Relaxed structures from a DFT study of CCHCH2CO adsorbed on Ru(0001)

They can include metastable forms and reference structures, such as a clean host or a free molecule. Learned potentials proposed many of the starting structures, and made any amorphous part.

A slab (C4H3ORu64), relaxed in rev-vdW-DF2 with the first 32 atoms held:
72
Lattice="10.8425 0 0 -5.4212 9.3898 0 0 0 22.5" pbc="T T F"
Ru 0 1.565 6
Ru 2.711 1.565 6
Ru 5.421 1.565 6
Ru 8.132 1.565 6
Ru -1.355 3.912 6
Ru 1.355 3.912 6
Ru 4.066 3.912 6
Ru 6.777 3.912 6
Ru -2.711 6.26 6
Ru 0 6.26 6
Ru 2.711 6.26 6
Ru 5.421 6.26 6
Ru -4.066 8.607 6
Ru -1.355 8.607 6
Ru 1.355 8.607 6
Ru 4.066 8.607 6
Ru 1.355 0.783 8.138
Ru 4.066 0.783 8.138
Ru 6.777 0.783 8.138
Ru 9.487 0.783 8.138
Ru 0 3.13 8.138
Ru 2.711 3.13 8.138
Ru 5.421 3.13 8.138
Ru 8.132 3.13 8.138
Ru -1.355 5.477 8.138
Ru 1.355 5.477 8.138
Ru 4.066 5.477 8.138
Ru 6.777 5.477 8.138
Ru -2.711 7.825 8.138
Ru 0 7.825 8.138
Ru 2.711 7.825 8.138
Ru 5.421 7.825 8.138
Ru 2.714 6.26 10.246
Ru 0.002 1.56 10.275
Ru 2.721 1.551 10.274
Ru 5.429 1.559 10.278
Ru 8.136 1.56 10.267
Ru -1.349 3.911 10.263
Ru 1.365 3.913 10.268
Ru 4.074 3.896 10.275
Ru 6.785 3.903 10.267
Ru -2.706 6.258 10.268
Ru 0.01 6.257 10.265
Ru 5.417 6.258 10.28
Ru -4.058 8.608 10.253
Ru -1.355 8.607 10.268
Ru 1.363 8.599 10.257
Ru 4.064 8.6 10.26
Ru 1.389 0.805 12.324
Ru 4.082 0.771 12.334
Ru 6.768 0.782 12.332
Ru 2.713 3.084 12.325
Ru 5.438 3.112 12.332
Ru 8.138 3.139 12.326
Ru 0.015 3.162 12.33
Ru -1.347 5.481 12.335
Ru 6.799 5.476 12.331
Ru -2.725 7.81 12.325
Ru -0.016 7.845 12.324
Ru 9.495 0.798 12.368
Ru 1.284 5.413 12.406
Ru 4.117 5.438 12.392
Ru 5.466 7.793 12.375
Ru 2.722 7.85 12.467
C 2.601 6.194 13.639
C 4.131 8.235 14.024
O 9.683 0.106 14.323
C 3.595 5.936 14.599
C 4.255 7.186 15.126
H 3.577 5.037 15.221
H 5.314 7.039 15.404
H 3.73 7.555 16.03

A slab (C4H3ORu64), relaxed in rev-vdW-DF2 with the first 32 atoms held:
72
Lattice="10.8425 0 0 -5.4212 9.3898 0 0 0 22.5" pbc="T T F"
Ru 0 1.565 6
Ru 2.711 1.565 6
Ru 5.421 1.565 6
Ru 8.132 1.565 6
Ru -1.355 3.912 6
Ru 1.355 3.912 6
Ru 4.066 3.912 6
Ru 6.777 3.912 6
Ru -2.711 6.26 6
Ru 0 6.26 6
Ru 2.711 6.26 6
Ru 5.421 6.26 6
Ru -4.066 8.607 6
Ru -1.355 8.607 6
Ru 1.355 8.607 6
Ru 4.066 8.607 6
Ru 1.355 0.783 8.138
Ru 4.066 0.783 8.138
Ru 6.777 0.783 8.138
Ru 9.487 0.783 8.138
Ru 0 3.13 8.138
Ru 2.711 3.13 8.138
Ru 5.421 3.13 8.138
Ru 8.132 3.13 8.138
Ru -1.355 5.477 8.138
Ru 1.355 5.477 8.138
Ru 4.066 5.477 8.138
Ru 6.777 5.477 8.138
Ru -2.711 7.825 8.138
Ru 0 7.825 8.138
Ru 2.711 7.825 8.138
Ru 5.421 7.825 8.138
Ru 2.721 1.563 10.243
Ru -0.006 1.564 10.272
Ru 5.422 1.565 10.262
Ru 8.14 1.561 10.276
Ru -1.36 3.911 10.277
Ru 1.367 3.903 10.267
Ru 4.071 3.905 10.265
Ru 6.788 3.914 10.269
Ru -2.7 6.253 10.253
Ru 0.007 6.259 10.277
Ru 2.72 6.256 10.262
Ru 5.431 6.259 10.268
Ru -4.054 8.61 10.282
Ru -1.349 8.612 10.264
Ru 1.362 8.607 10.267
Ru 4.07 8.604 10.268
Ru 6.79 0.794 12.331
Ru 9.47 0.775 12.334
Ru -0.034 3.146 12.324
Ru 5.452 3.136 12.324
Ru 8.118 3.118 12.333
Ru -1.344 5.436 12.325
Ru 1.384 5.445 12.328
Ru 4.068 5.469 12.336
Ru 6.782 5.494 12.324
Ru 2.717 7.812 12.324
Ru 5.41 7.804 12.332
Ru 1.299 0.753 12.395
Ru 2.698 3.224 12.409
Ru -2.762 7.799 12.376
Ru 0.018 7.81 12.365
Ru 4.09 0.753 12.468
C 2.716 1.691 13.635
C -1.679 8.766 14.032
O -0.698 7.965 14.32
C 1.995 0.96 14.597
C -2.665 9.161 15.126
H 1.222 1.427 15.215
H -3.307 8.303 15.398
H 3.332 0.043 16.034

A slab (C4H3ORu64), relaxed in rev-vdW-DF2 with the first 32 atoms held:
72
Lattice="10.8425 0 0 -5.4212 9.3898 0 0 0 22.5" pbc="T T F"
Ru 0 1.565 6
Ru 2.711 1.565 6
Ru 5.421 1.565 6
Ru 8.132 1.565 6
Ru -1.355 3.912 6
Ru 1.355 3.912 6
Ru 4.066 3.912 6
Ru 6.777 3.912 6
Ru -2.711 6.26 6
Ru 0 6.26 6
Ru 2.711 6.26 6
Ru 5.421 6.26 6
Ru -4.066 8.607 6
Ru -1.355 8.607 6
Ru 1.355 8.607 6
Ru 4.066 8.607 6
Ru 1.355 0.783 8.138
Ru 4.066 0.783 8.138
Ru 6.777 0.783 8.138
Ru 9.487 0.783 8.138
Ru 0 3.13 8.138
Ru 2.711 3.13 8.138
Ru 5.421 3.13 8.138
Ru 8.132 3.13 8.138
Ru -1.355 5.477 8.138
Ru 1.355 5.477 8.138
Ru 4.066 5.477 8.138
Ru 6.777 5.477 8.138
Ru -2.711 7.825 8.138
Ru 0 7.825 8.138
Ru 2.711 7.825 8.138
Ru 5.421 7.825 8.138
Ru 0.002 1.564 10.245
Ru 2.706 1.563 10.281
Ru 5.426 1.563 10.268
Ru 8.142 1.562 10.265
Ru -1.348 3.904 10.257
Ru 1.353 3.905 10.26
Ru 4.074 3.914 10.253
Ru 6.777 3.912 10.269
Ru 5.432 6.245 10.274
Ru -2.703 6.254 10.278
Ru 0.004 6.255 10.267
Ru 2.713 6.255 10.275
Ru -4.057 8.591 10.275
Ru -1.347 8.598 10.267
Ru 1.362 8.606 10.263
Ru 4.075 8.608 10.268
Ru 4.089 0.78 12.331
Ru 6.785 0.786 12.335
Ru 5.407 3.115 12.325
Ru 8.116 3.15 12.324
Ru -1.364 5.476 12.332
Ru 4.1 5.501 12.324
Ru 6.793 5.466 12.334
Ru -2.694 7.808 12.332
Ru 0.006 7.834 12.326
Ru 5.423 7.778 12.324
Ru 2.726 7.857 12.329
Ru 1.407 0.743 12.392
Ru 9.416 0.719 12.406
Ru 2.757 3.097 12.375
Ru 1.363 5.493 12.368
Ru 0.011 3.156 12.468
C -0.109 1.498 13.638
C 1.411 3.541 14.026
O 1.559 4.8 14.322
C 0.883 1.24 14.599
C 1.541 2.491 15.126
H 0.866 0.34 15.219
H 2.601 2.348 15.403
H 1.015 2.858 16.031

A slab (C4H3ORu64), relaxed in rev-vdW-DF2 with the first 32 atoms held:
72
Lattice="10.8425 0 0 -5.4212 9.3898 0 0 0 22.5" pbc="T T F"
Ru 0 1.565 6
Ru 2.711 1.565 6
Ru 5.421 1.565 6
Ru 8.132 1.565 6
Ru -1.355 3.912 6
Ru 1.355 3.912 6
Ru 4.066 3.912 6
Ru 6.777 3.912 6
Ru -2.711 6.26 6
Ru 0 6.26 6
Ru 2.711 6.26 6
Ru 5.421 6.26 6
Ru -4.066 8.607 6
Ru -1.355 8.607 6
Ru 1.355 8.607 6
Ru 4.066 8.607 6
Ru 1.355 0.783 8.138
Ru 4.066 0.783 8.138
Ru 6.777 0.783 8.138
Ru 9.487 0.783 8.138
Ru 0 3.13 8.138
Ru 2.711 3.13 8.138
Ru 5.421 3.13 8.138
Ru 8.132 3.13 8.138
Ru -1.355 5.477 8.138
Ru 1.355 5.477 8.138
Ru 4.066 5.477 8.138
Ru 6.777 5.477 8.138
Ru -2.711 7.825 8.138
Ru 0 7.825 8.138
Ru 2.711 7.825 8.138
Ru 5.421 7.825 8.138
Ru 2.711 1.536 10.239
Ru 0.012 1.552 10.243
Ru 4.088 3.911 10.248
Ru 5.43 1.565 10.268
Ru 8.154 1.558 10.275
Ru -1.355 3.92 10.257
Ru 1.365 3.909 10.261
Ru 6.775 3.911 10.272
Ru 5.424 6.248 10.292
Ru -2.703 6.254 10.274
Ru 0.002 6.257 10.287
Ru 2.719 6.256 10.271
Ru -4.074 8.599 10.272
Ru -1.343 8.602 10.273
Ru 1.366 8.603 10.272
Ru 4.079 8.612 10.278
Ru 4.049 0.782 12.327
Ru 6.805 0.796 12.335
Ru 2.767 3.126 12.333
Ru 5.44 3.107 12.327
Ru -0.033 3.189 12.337
Ru 8.104 3.157 12.324
Ru -1.379 5.487 12.334
Ru 6.801 5.476 12.33
Ru -2.711 7.838 12.337
Ru -0.002 7.842 12.331
Ru 5.425 7.795 12.336
Ru 2.735 7.88 12.333
Ru 1.43 0.747 12.406
Ru 9.457 0.769 12.437
Ru 1.377 5.518 12.38
Ru 4.036 5.489 12.377
C 0.076 1.565 13.629
C 2.187 4.004 14.024
O 2.669 5.201 14.235
C 0.073 2.696 14.493
H -0.853 2.901 15.043
C 1.31 3.366 15.092
H 1.935 2.639 15.647
H 0.996 4.149 15.802

A slab (C4H3ORu64), relaxed in rev-vdW-DF2 with the first 32 atoms held:
72
Lattice="10.8425 0 0 -5.4212 9.3898 0 0 0 22.5" pbc="T T F"
Ru 0 1.565 6
Ru 2.711 1.565 6
Ru 5.421 1.565 6
Ru 8.132 1.565 6
Ru -1.355 3.912 6
Ru 1.355 3.912 6
Ru 4.066 3.912 6
Ru 6.777 3.912 6
Ru -2.711 6.26 6
Ru 0 6.26 6
Ru 2.711 6.26 6
Ru 5.421 6.26 6
Ru -4.066 8.607 6
Ru -1.355 8.607 6
Ru 1.355 8.607 6
Ru 4.066 8.607 6
Ru 1.355 0.783 8.138
Ru 4.066 0.783 8.138
Ru 6.777 0.783 8.138
Ru 9.487 0.783 8.138
Ru 0 3.13 8.138
Ru 2.711 3.13 8.138
Ru 5.421 3.13 8.138
Ru 8.132 3.13 8.138
Ru -1.355 5.477 8.138
Ru 1.355 5.477 8.138
Ru 4.066 5.477 8.138
Ru 6.777 5.477 8.138
Ru -2.711 7.825 8.138
Ru 0 7.825 8.138
Ru 2.711 7.825 8.138
Ru 5.421 7.825 8.138
Ru -2.702 6.227 10.239
Ru 0.001 6.247 10.242
Ru -4.075 8.607 10.249
Ru 0.01 1.554 10.291
Ru 2.714 1.56 10.271
Ru 5.429 1.563 10.288
Ru 8.137 1.561 10.274
Ru -1.337 3.905 10.271
Ru 1.351 3.914 10.281
Ru 4.07 3.909 10.272
Ru 6.776 3.908 10.271
Ru 2.701 6.258 10.275
Ru 5.43 6.26 10.269
Ru -1.351 8.602 10.259
Ru 1.369 8.617 10.256
Ru 4.081 8.604 10.272
Ru 6.808 0.797 12.334
Ru 9.472 0.78 12.328
Ru -0.002 3.098 12.337
Ru 5.43 3.145 12.332
Ru 8.14 3.144 12.339
Ru 2.698 3.185 12.331
Ru 4.042 5.491 12.333
Ru 6.797 5.477 12.33
Ru -2.756 7.821 12.33
Ru 5.406 7.803 12.331
Ru 0.041 7.888 12.336
Ru 2.748 7.854 12.327
Ru 1.395 0.797 12.383
Ru 4.053 0.82 12.379
Ru -1.424 5.44 12.409
Ru 1.389 5.468 12.433
C -0.068 6.265 13.628
C -2.194 8.69 14.029
O 2.744 0.497 14.236
C -0.075 7.396 14.492
H 0.85 7.612 15.041
C -1.318 8.053 15.096
H -1.938 7.316 15.642
H -1.012 8.832 15.814
